Relaxed structures from a DFT study of an O vacancy near the interface of amorphous Al2O3 on amorphous InGa3Zn2O8

They can include metastable forms and reference structures, such as a clean host or a free molecule. Learned potentials proposed many of the starting structures, and made any amorphous part.

A reaction's end (Al52Ga30H2In10O157Zn20, charge +2), relaxed in HSE06:
271
Lattice="11 0 0 0 11 0 0 0 25.3497" pbc="T T T"
Ga 8.274 3.964 0.24
O 7.8 9.364 0.188
O 0.214 9.9 0.256
In 2.477 3.916 0.422
Zn 7.451 0.292 0.639
O 5.502 7.218 0.591
Zn 3.515 0.684 0.681
Ga 5.483 5.275 0.934
Ga 9.522 9.098 0.908
Ga 3.42 7.377 0.956
O 3.632 5.494 1.099
O 8.902 5.527 1.07
O 1.482 7.731 1.144
O 5.761 3.217 1.175
In 10.945 6.21 1.232
O 8.957 2.887 1.564
O 0.296 0.986 1.734
O 2.93 2.313 1.672
Zn 10.908 2.872 1.677
O 3.244 10.101 1.728
Zn 1.391 9.703 1.871
O 8.935 10.548 2.107
O 6.252 0.382 2.188
O 0.708 4.494 2.327
O 9.845 7.815 2.309
Ga 6.035 2.131 2.592
O 5.967 5.581 2.75
Zn 8.248 6.46 2.693
O 3.918 7.832 2.755
Ga 10.236 0.374 3.136
O 7.202 8.042 3.057
Zn 8.697 3.719 3.242
Ga 5.588 7.335 3.396
Ga 3.829 9.873 3.44
Ga 2.829 2.033 3.46
In 7.26 10.042 3.463
O 0.357 9.861 3.587
O 4.649 2.587 3.839
O 7.279 2.513 3.901
Zn 4.763 4.624 3.874
O 0.913 6.754 3.885
Ga 10.683 8.109 3.948
O 2.882 0.366 4.125
Ga 1.241 4.842 4.058
O 10.014 1.89 4.239
O 8.717 5.311 4.222
Zn 2.773 7.152 4.281
O 5.397 9.734 4.39
O 1.744 2.959 4.574
O 3.078 5.227 4.586
O 8.669 10.731 4.879
O 2.928 8.924 5.033
Zn 1.591 10.383 5.115
Ga 8.326 1.581 5.151
O 5.141 7.223 5.215
Ga 5.522 2.514 5.518
O 5.948 4.321 5.577
O 10.073 8.1 5.653
Zn 10.78 2.884 5.847
O 0.52 4.721 5.807
O 6.669 1.178 6.024
Ga 4.561 8.87 5.985
In 7.873 5.045 6.112
O 8.77 2.941 6.438
In 2.459 3.866 6.47
Zn 4.853 5.821 6.477
Zn 10.821 6.399 6.549
O 4.125 2.49 6.731
In 9.244 9.714 6.678
O 0.628 10.366 6.727
O 4.568 10.48 7.017
O 7.231 9.286 7.267
Ga 6.343 10.877 7.303
O 9.204 5.852 7.389
O 1.073 2.459 7.454
O 3.511 5.157 7.65
O 1.28 7.144 7.615
O 6.397 5.969 7.691
O 4.279 8.1 7.808
Ga 0.933 8.864 7.836
O 9.098 0.42 8.006
Zn 1.621 0.567 7.954
Ga 4.568 2.016 8.434
In 8.202 2.296 8.417
O 6.272 1.25 8.63
Zn 2.936 6.736 8.626
O 10.2 9.1 8.601
In 6.265 7.891 8.711
Ga 3.952 9.863 8.737
O 2.133 9.678 8.915
O 3.324 0.864 9.06
Ga 5.771 4.906 9.122
Ga 0.556 2.773 9.223
Zn 9.015 5.233 9.154
O 7.393 4.039 9.336
O 9.851 3.338 9.415
O 4.679 3.434 9.604
O 5.585 9.741 9.645
Ga 9.83 10.97 9.69
O 0.491 0.938 9.788
O 1.741 3.99 9.946
O 7.879 7.392 9.934
Ga 9.593 8.011 9.95
O 5.014 6.388 9.952
O 10.254 6.354 10.314
Zn 6.486 0.311 10.457
O 8.446 1.108 10.474
Zn 2.272 0.439 10.742
Ga 3.308 3.501 10.821
O 2.357 6.931 10.802
O 9.814 9.552 11.066
In 0.808 5.415 11.243
In 9.113 2.849 11.437
O 3.1 9.869 11.452
Zn 7.74 6.428 11.626
Ga 4.308 6.544 11.677
O 2.883 2.027 11.8
O 3.732 4.796 12.044
Ga 2.23 8.391 11.996
O 5.645 0.886 12.079
O 10.899 3.58 12.058
O 8.293 4.645 12.14
H 0.035 0.289 12.204
O 6.006 6.837 12.453
H 0.256 0.783 12.721
Zn 4.431 10.46 12.82
Ga 9.824 9.054 12.859
O 8.427 7.87 13.001
O 0.606 8.297 13.01
O 3.556 7.634 13.103
O 0.71 5.554 13.346
Ga 6.536 1.693 13.413
O 8.414 1.655 13.427
Ga 2.646 1.837 13.615
Zn 4.622 4.255 13.603
Ga 6.668 8.089 13.623
O 6.389 3.507 13.682
O 2.833 0.057 13.845
Al 0.141 3.907 13.811
Al 7.943 4.349 13.81
O 6.207 9.865 13.852
O 0.93 2.288 14.072
Al 0.698 7.019 14.278
O 9.737 10.035 14.435
O 9.497 3.952 14.648
Ga 9.286 0.806 14.818
O 3.629 3.003 14.775
O 7.469 5.708 14.827
Al 3.773 7.519 14.947
O 4.153 5.61 15.045
O 5.707 1.269 15.097
O 5.743 7.537 15.206
O 2.079 6.851 15.306
O 10.321 7.246 15.342
O 3.532 9.186 15.435
Al 2.296 10.415 15.44
Al 6.357 10.669 15.423
O 1.029 4.163 15.609
Al 5.815 5.78 15.734
Al 2.486 5.182 15.764
Al 8.759 6.492 15.814
Al 1.071 2.362 15.895
O 7.977 0.19 16.026
O 10.315 1.845 16.05
Al 4.862 2.567 16.023
Al 10.002 8.968 15.975
O 0.712 9.659 16.041
O 2.183 1.056 16.105
O 8.285 8.205 16.144
Al 9.52 3.457 16.458
O 5.753 4.091 16.45
O 5.752 9.682 16.695
Al 6.64 8.143 16.849
O 8.903 5.108 16.945
O 7.917 2.78 17.005
O 4.105 7.465 17.177
O 6.696 6.299 17.255
Al 4.147 9.213 17.253
Al 7.212 4.381 17.445
O 2.579 5.181 17.527
O 2.812 10.262 17.537
Al 7.884 1.114 17.567
O 4.306 1.963 17.573
O 1.443 2.588 17.795
Al 1.11 9.61 17.803
Al 2.658 1.092 17.913
O 10.225 9.087 18.096
O 10.211 3.428 18.189
Al 2.82 6.835 18.157
O 1.432 7.926 18.229
O 6.471 0.54 18.373
Al 1.252 4.305 18.401
O 9.337 0.791 18.5
O 0.155 5.678 18.514
O 0.862 0.221 18.586
Al 10.857 1.794 18.596
O 6.91 8.435 18.573
Al 9.494 5.01 18.956
Al 7.283 6.742 19.036
Al 10.787 7.383 18.951
O 7.519 4.731 19.146
O 9.04 6.801 19.069
Al 5.126 1.513 19.183
O 4.585 9.301 19.336
Al 9.485 10.229 19.347
Al 6.362 9.922 19.532
O 3.366 0.955 19.61
O 3.433 6.701 19.779
O 1.901 4.237 20.102
O 5.938 6.362 20.128
O 5.984 2.803 20.159
O 8.003 10.187 20.226
O 0.455 1.905 20.271
Al 0.993 0.147 20.473
Al 4.847 7.779 20.491
O 2.11 9.746 20.538
O 5.572 0.351 20.589
Al 6.12 4.601 20.576
Al 3.801 10.469 20.626
O 9.845 4.694 20.673
O 0.219 7.435 20.664
O 10.475 10.28 20.763
Al 2.959 5.461 20.907
O 6.22 8.776 21.201
Al 1.316 3.009 21.272
O 4.372 4.516 21.399
Al 6.598 1.649 21.538
Al 1.729 8.164 21.516
Al 0.082 5.801 21.588
O 3.622 8.246 21.782
O 8.273 2.363 21.937
Al 7.596 9.632 21.866
O 7.197 4.863 22.03
O 1.832 6.268 21.979
Al 8.87 4.214 22.094
O 0.998 0.405 22.259
O 2.681 2.417 22.263
O 0.461 4.004 22.407
O 3.877 10.912 22.464
Al 10.61 10.199 22.592
O 6.996 0.124 22.716
Al 4.144 3.316 22.673
O 9.072 9.069 22.696
O 5.625 2.392 22.847
O 9.772 5.982 22.796
Al 2.466 0.792 23.042
O 0.81 8.838 23.005
O 5.007 6.427 23.256
Al 6.562 5.785 23.408
Al 4.207 7.932 23.407
Al 9.255 7.478 23.532
Al 5.354 10.842 23.48
Al 8.69 1.74 23.555
O 9.981 0.546 23.884
O 9.271 3.599 23.902
O 7.562 7.151 23.943
O 5.441 9.14 23.977
Al 0.045 3.963 24.079
O 4.05 3.467 24.421
O 2.907 8.059 24.582
O 2.086 0.534 24.696
Al 5.692 2.562 24.768
O 6.645 4.645 24.808
Al 1.071 8.409 24.756
O 5.111 0.832 24.917
O 7.504 1.934 24.857
O 0.905 5.161 25.003
O 10.28 7.718 24.958
Al 6.582 8.226 24.993
O 0.534 2.6 25.07
Al 0.39 0.754 25.237
